Relaxed structures from a DFT study of the aqueous oxidation of the Si-Si bond of SiH2(SiH3)-SiH3 (a cluster model of silicon) by H2O2 with H3O⁺; 3 further explicit waters, its parts already together, one-step oxidation

They can include metastable forms and fragments. Learned potentials proposed many of the starting structures.

The reactants' complex (19 H, 6 O and 3 Si atoms, charge +1, singlet), relaxed in B3LYP-D4 in a continuum of water:
28
pbc="F F F"
Si -0.419 -0.911 -3.193
Si 0.032 -1.802 -1.068
Si -1.978 -2.214 0.071
O 1.45 2.996 -1.058
O 0.589 2.081 -1.765
O 2.691 1.136 0.582
O 0.228 -1.047 3.273
O -1.305 1.777 0.233
O 0.511 1.154 1.994
H 0.829 -0.533 -3.905
H -1.134 -1.93 -4.008
H -1.291 0.286 -3.078
H 0.782 -3.08 -1.214
H 0.87 -0.866 -0.275
H -2.777 -0.961 0.162
H -2.788 -3.234 -0.644
H -1.725 -2.698 1.456
H 1.996 2.387 -0.505
H -0.161 1.965 -1.132
H 3.512 1.357 1.052
H 2.856 0.283 0.146
H 1.381 1.104 1.473
H -0.373 -1.702 2.881
H -0.118 -0.89 4.167
H -2.016 1.131 0.084
H -1.754 2.607 0.462
H -0.238 1.345 1.337
H 0.352 0.26 2.473

The products' complex (19 H, 6 O and 3 Si atoms, charge +1, singlet), relaxed in B3LYP-D4 in a continuum of water:
28
pbc="F F F"
Si 3.073 1.187 -1.232
Si 0.94 2.17 -1.231
Si -1.885 0.898 -1.213
O 0.593 -2.105 0.605
O -0.24 1.003 -1.432
O -1.886 -2.347 1.217
O -1.813 0.016 2.657
O 0.839 0.093 1.89
O 0.881 -1.525 -1.885
H 4.061 2.259 -0.936
H 3.185 0.127 -0.199
H 3.385 0.606 -2.564
H 0.677 2.889 0.043
H 0.823 3.15 -2.343
H -2.245 1.466 0.108
H -2.576 1.653 -2.284
H -2.243 -0.535 -1.281
H -2.341 0.754 2.31
H 0.431 -0.654 -1.918
H -2.471 -2.257 0.448
H -1.994 -1.509 1.728
H -0.405 -2.275 0.785
H -2.044 -0.041 3.598
H 0.791 -1.229 1.109
H -0.071 0.159 2.264
H 1.438 0.067 2.652
H 0.706 -1.921 -0.397
H 0.393 -2.097 -2.499
